Relaxed crystal structures

Y4B3 (I4/mmm), relaxed in r2SCAN:
{"group": "I4/mmm", "cell": {"a": 12.18, "c": 4.029}, "sites": [["Y", "8h", 0.354, 0.354, 0], ["Y", "8i", 0.3336, 0, 0], ["B", "4e", 0, 0, 0.2955], ["B", "8i", 0.1096, 0, 0]]}

Y4B3 (P-3m1), relaxed in r2SCAN:
{"group": "P-3m1", "cell": {"a": 3.393, "c": 26.79}, "sites": [["B", "2d", "1/3", "2/3", 0], ["B", "2d", "1/3", "2/3", 0.1435], ["B", "2d", "1/3", "2/3", 0.8567], ["Y", "2c", 0, 0, 0.0709], ["Y", "2c", 0, 0, 0.2118], ["Y", "2d", "1/3", "2/3", 0.3333], ["Y", "2d", "1/3", "2/3", 0.5572]]}

Y4B3 (Pmma), relaxed in r2SCAN:
{"group": "Pmma", "cell": {"a": 5.758, "b": 3.793, "c": 51.268}, "sites": [["Y", "2e", 0.25, 0, 0.0161], ["Y", "2e", 0.75, 0, 0.0485], ["Y", "2e", 0.25, 0, 0.0807], ["Y", "2e", 0.75, 0, 0.1132], ["Y", "2e", 0.25, 0, 0.145], ["Y", "2e", 0.75, 0, 0.1786], ["Y", "2e", 0.25, 0, 0.2123], ["Y", "2f", 0.75, 0.5, 0.2362], ["Y", "2f", 0.25, 0.5, 0.2775], ["Y", "2e", 0.75, 0, 0.2968], ["Y", "2e", 0.25, 0, 0.3384], ["Y", "2f", 0.75, 0.5, 0.3574], ["Y", "2f", 0.25, 0.5, 0.3995], ["Y", "2e", 0.75, 0, 0.4182], ["Y", "2e", 0.25, 0, 0.4602], ["Y", "2f", 0.75, 0.5, 0.4789], ["B", "4j", 0.5828, 0.5, 0.0161], ["B", "4j", 0.0831, 0.5, 0.0484], ["B", "4j", 0.5836, 0.5, 0.0807], ["B", "4j", 0.0818, 0.5, 0.1128], ["B", "4j", 0.5821, 0.5, 0.1455], ["B", "4j", 0.0957, 0.5, 0.1755]]}

Y4B3 (P-31m), relaxed in r2SCAN:
{"group": "P-31m", "cell": {"a": 6.547, "c": 42.323}, "sites": [["Y", "1a", 0, 0, 0], ["Y", "3f", 0.5, 0, 0], ["Y", "2e", 0, 0, 0.0914], ["Y", "6k", 0.5, 0, 0.0915], ["Y", "2e", 0, 0, 0.1824], ["Y", "6k", 0.4899, 0, 0.1816], ["Y", "6k", 0.6708, 0, 0.2592], ["Y", "6k", 0.3331, 0, 0.3262], ["Y", "6k", 0.6658, 0, 0.3951], ["Y", "6k", 0.3237, 0, 0.4655], ["B", "4h", "1/3", "2/3", 0.0459], ["B", "12l", 0.1669, 0.3335, 0.0459], ["B", "4h", "1/3", "2/3", 0.1379], ["B", "12l", 0.1675, 0.3326, 0.1378], ["B", "1b", 0, 0, 0.5]]}

Y4B3 (Cmcm), relaxed in r2SCAN:
{"group": "Cmcm", "cell": {"a": 3.782, "b": 216.414, "c": 3.378}, "sites": [["Y", "4c", 0.5, 0.0066, 0.25], ["Y", "4c", 0.5, 0.0198, 0.75], ["Y", "4c", 0.5, 0.033, 0.25], ["Y", "4c", 0.5, 0.0463, 0.75], ["Y", "4c", 0.5, 0.0595, 0.25], ["Y", "4c", 0.5, 0.0727, 0.75], ["Y", "4c", 0.5, 0.086, 0.25], ["Y", "4c", 0.5, 0.0996, 0.75], ["Y", "4c", 0, 0.1124, 0.25], ["Y", "4c", 0.5, 0.1241, 0.75], ["Y", "4c", 0, 0.1361, 0.25], ["Y", "4c", 0.5, 0.1481, 0.75], ["Y", "4c", 0, 0.1601, 0.25], ["Y", "4c", 0.5, 0.172, 0.75], ["Y", "4c", 0, 0.184, 0.25], ["Y", "4c", 0.5, 0.196, 0.75], ["Y", "4c", 0, 0.208, 0.25], ["Y", "4c", 0.5, 0.22, 0.75], ["Y", "4c", 0, 0.2319, 0.25], ["Y", "4c", 0.5, 0.244, 0.75], ["B", "4c", 0, 0.0023, 0.75], ["B", "4c", 0, 0.011, 0.75], ["B", "4c", 0, 0.0155, 0.25], ["B", "4c", 0, 0.0242, 0.25], ["B", "4c", 0, 0.0287, 0.75], ["B", "4c", 0, 0.0374, 0.75], ["B", "4c", 0, 0.0419, 0.25], ["B", "4c", 0, 0.0506, 0.25], ["B", "4c", 0, 0.0551, 0.75], ["B", "4c", 0, 0.0639, 0.75], ["B", "4c", 0, 0.0683, 0.25], ["B", "4c", 0, 0.0771, 0.25], ["B", "4c", 0, 0.0815, 0.75], ["B", "4c", 0, 0.0902, 0.75], ["B", "4c", 0, 0.0943, 0.25]]}

Y4B3 (Cmcm), relaxed in r2SCAN:
{"group": "Cmcm", "cell": {"a": 3.576, "b": 49.959, "c": 3.205}, "sites": [["Y", "4c", 0.5, 0.033, 0.25], ["Y", "4c", 0, 0.0923, 0.75], ["Y", "4c", 0.5, 0.1524, 0.25], ["Y", "4c", 0.5, 0.2175, 0.75], ["B", "4c", 0, 0.0059, 0.75], ["B", "4c", 0, 0.1793, 0.75], ["B", "4c", 0, 0.1911, 0.25]]}

Y4B3 (C2/m), relaxed in r2SCAN:
{"group": "C2/m", "cell": {"a": 54.886, "b": 3.59, "c": 5.78, "beta": 90.85}, "sites": [["Y", "4i", 0.0188, 0, 0.2529], ["Y", "4i", 0.0474, 0, 0.7543], ["Y", "4i", 0.1381, 0, 0.2325], ["Y", "4i", 0.1666, 0, 0.7324], ["Y", "4i", 0.2049, 0, 0.2378], ["Y", "4i", 0.2318, 0, 0.7433], ["Y", "4i", 0.3909, 0, 0.2517], ["Y", "4i", 0.4239, 0, 0.7584], ["B", "4i", 0.3032, 0, 0.1149], ["B", "4i", 0.303, 0, 0.4129], ["B", "4i", 0.3259, 0, 0.6194], ["B", "4i", 0.3262, 0, 0.9147], ["B", "4i", 0.4883, 0, 0.0993], ["B", "4i", 0.4884, 0, 0.3975]]}

Y4B3 (Pmm2), relaxed in r2SCAN:
{"group": "Pmm2", "cell": {"a": 5.758, "b": 3.787, "c": 64.576}, "sites": [["Y", "1a", 0, 0, 0], ["Y", "1c", 0.5, 0, 0.0257], ["Y", "1a", 0, 0, 0.0512], ["Y", "1c", 0.5, 0, 0.0769], ["Y", "1a", 0, 0, 0.1027], ["Y", "1c", 0.5, 0, 0.1286], ["Y", "1a", 0, 0, 0.1534], ["Y", "1c", 0.5, 0, 0.1823], ["Y", "1a", 0, 0, 0.2063], ["Y", "1c", 0.5, 0, 0.2422], ["Y", "1b", 0, 0.5, 0.2588], ["Y", "1d", 0.5, 0.5, 0.2903], ["Y", "1a", 0, 0, 0.3062], ["Y", "1c", 0.5, 0, 0.3395], ["Y", "1b", 0, 0.5, 0.3545], ["Y", "1d", 0.5, 0.5, 0.3877], ["Y", "1a", 0, 0, 0.4027], ["Y", "1c", 0.5, 0, 0.4361], ["Y", "1b", 0, 0.5, 0.451], ["Y", "1d", 0.5, 0.5, 0.4844], ["Y", "1a", 0, 0, 0.4993], ["Y", "1c", 0.5, 0, 0.5327], ["Y", "1b", 0, 0.5, 0.5476], ["Y", "1d", 0.5, 0.5, 0.581], ["Y", "1a", 0, 0, 0.5959], ["Y", "1c", 0.5, 0, 0.6293], ["Y", "1b", 0, 0.5, 0.6442], ["Y", "1d", 0.5, 0.5, 0.6776], ["Y", "1a", 0, 0, 0.6927], ["Y", "1c", 0.5, 0, 0.7257], ["Y", "1b", 0, 0.5, 0.7411], ["Y", "1d", 0.5, 0.5, 0.7739], ["Y", "1a", 0, 0, 0.793], ["Y", "1c", 0.5, 0, 0.8197], ["Y", "1a", 0, 0, 0.8465], ["Y", "1c", 0.5, 0, 0.8717], ["Y", "1a", 0, 0, 0.8974], ["Y", "1c", 0.5, 0, 0.9231], ["Y", "1a", 0, 0, 0.9488], ["Y", "1c", 0.5, 0, 0.9743], ["B", "2f", 0.3335, 0.5, 0], ["B", "2f", 0.167, 0.5, 0.0256], ["B", "2f", 0.3328, 0.5, 0.0513], ["B", "2f", 0.1669, 0.5, 0.077], ["B", "2f", 0.3345, 0.5, 0.1024], ["B", "2f", 0.1693, 0.5, 0.128], ["B", "2f", 0.3359, 0.5, 0.1541], ["B", "2f", 0.1514, 0.5, 0.1768], ["B", "2f", 0.1672, 0.5, 0.9744], ["B", "2f", 0.333, 0.5, 0.9487], ["B", "2f", 0.1668, 0.5, 0.9231], ["B", "2f", 0.3337, 0.5, 0.8975], ["B", "2f", 0.1681, 0.5, 0.8719], ["B", "2f", 0.3323, 0.5, 0.846], ["B", "2f", 0.1542, 0.5, 0.8222]]}

Y4B3 (Pmmm), relaxed in r2SCAN:
{"group": "Pmmm", "cell": {"a": 3.792, "b": 5.733, "c": 64.635}, "sites": [["Y", "1a", 0, 0, 0], ["Y", "1d", 0.5, 0, 0.5], ["Y", "2q", 0, 0, 0.0512], ["Y", "2q", 0, 0, 0.1025], ["Y", "2q", 0, 0, 0.1534], ["Y", "2q", 0, 0, 0.2068], ["Y", "2q", 0, 0, 0.3071], ["Y", "2q", 0, 0, 0.4035], ["Y", "2r", 0, 0.5, 0.0257], ["Y", "2r", 0, 0.5, 0.0768], ["Y", "2r", 0, 0.5, 0.1282], ["Y", "2r", 0, 0.5, 0.1802], ["Y", "2r", 0, 0.5, 0.2737], ["Y", "2r", 0, 0.5, 0.3705], ["Y", "2r", 0, 0.5, 0.4706], ["Y", "2s", 0.5, 0, 0.2585], ["Y", "2s", 0.5, 0, 0.3553], ["Y", "2s", 0.5, 0, 0.4497], ["Y", "2t", 0.5, 0.5, 0.2258], ["Y", "2t", 0.5, 0.5, 0.322], ["Y", "2t", 0.5, 0.5, 0.4198], ["B", "2o", 0.5, 0.3334, 0], ["B", "4v", 0.5, 0.1544, 0.1776], ["B", "4v", 0.5, 0.1667, 0.0256], ["B", "4v", 0.5, 0.1665, 0.0768], ["B", "4v", 0.5, 0.1679, 0.1279], ["B", "4v", 0.5, 0.333, 0.0512], ["B", "4v", 0.5, 0.3329, 0.1539], ["B", "4v", 0.5, 0.3341, 0.1024]]}

Y4B3 (Pmmm), no spin, relaxed in r2SCAN:
{"group": "Pmmm", "cell": {"a": 3.798, "b": 5.705, "c": 64.988}, "sites": [["Y", "1a", 0, 0, 0], ["Y", "1d", 0.5, 0, 0.5], ["Y", "2q", 0, 0, 0.051], ["Y", "2q", 0, 0, 0.102], ["Y", "2q", 0, 0, 0.1526], ["Y", "2q", 0, 0, 0.2062], ["Y", "2q", 0, 0, 0.3073], ["Y", "2q", 0, 0, 0.4041], ["Y", "2r", 0, 0.5, 0.0256], ["Y", "2r", 0, 0.5, 0.0764], ["Y", "2r", 0, 0.5, 0.1277], ["Y", "2r", 0, 0.5, 0.1798], ["Y", "2r", 0, 0.5, 0.2745], ["Y", "2r", 0, 0.5, 0.3714], ["Y", "2r", 0, 0.5, 0.4711], ["Y", "2s", 0.5, 0, 0.259], ["Y", "2s", 0.5, 0, 0.3559], ["Y", "2s", 0.5, 0, 0.4503], ["Y", "2t", 0.5, 0.5, 0.2259], ["Y", "2t", 0.5, 0.5, 0.323], ["Y", "2t", 0.5, 0.5, 0.4209], ["B", "2o", 0.5, 0.3339, 0], ["B", "4v", 0.5, 0.1535, 0.1765], ["B", "4v", 0.5, 0.1663, 0.0255], ["B", "4v", 0.5, 0.1662, 0.0765], ["B", "4v", 0.5, 0.1676, 0.1273], ["B", "4v", 0.5, 0.3335, 0.051], ["B", "4v", 0.5, 0.3328, 0.1532], ["B", "4v", 0.5, 0.3347, 0.1019]]}

Y4B3 (P-3m1), relaxed in r2SCAN:
{"group": "P-3m1", "cell": {"a": 3.382, "c": 27.162}, "sites": [["B", "2d", "1/3", "2/3", 0.0003], ["Y", "2c", 0, 0, 0.0691], ["Y", "2d", "1/3", "2/3", 0.1856], ["Y", "2d", "1/3", "2/3", 0.6998], ["Y", "2d", "1/3", "2/3", 0.5622], ["B", "2c", 0, 0, 0.3701], ["B", "2d", "1/3", "2/3", 0.3702]]}

Y4B3 (P21/c), relaxed in r2SCAN:
{"group": "P2_1/c", "cell": {"a": 51.184, "b": 3.562, "c": 6.373, "beta": 93.18}, "sites": [["Y", "4e", 0.0289, 0.0103, 0.3498], ["Y", "4e", 0.0857, 0.531, 0.1988], ["Y", "4e", 0.1498, 0.2486, 0.4688], ["Y", "4e", 0.2135, 0.25, 0.2469], ["Y", "4e", 0.2772, 0.7501, 0.0256], ["Y", "4e", 0.3407, 0.7501, 0.304], ["Y", "4e", 0.4045, 0.25, 0.0824], ["Y", "4e", 0.468, 0.25, 0.3608], ["B", "4e", 0.176, 0.7491, 0.2303], ["B", "4e", 0.1873, 0.7492, 0.4854], ["B", "4e", 0.3032, 0.25, 0.2872], ["B", "4e", 0.3148, 0.25, 0.0424], ["B", "4e", 0.4305, 0.75, 0.344], ["B", "4e", 0.442, 0.75, 0.0992]]}
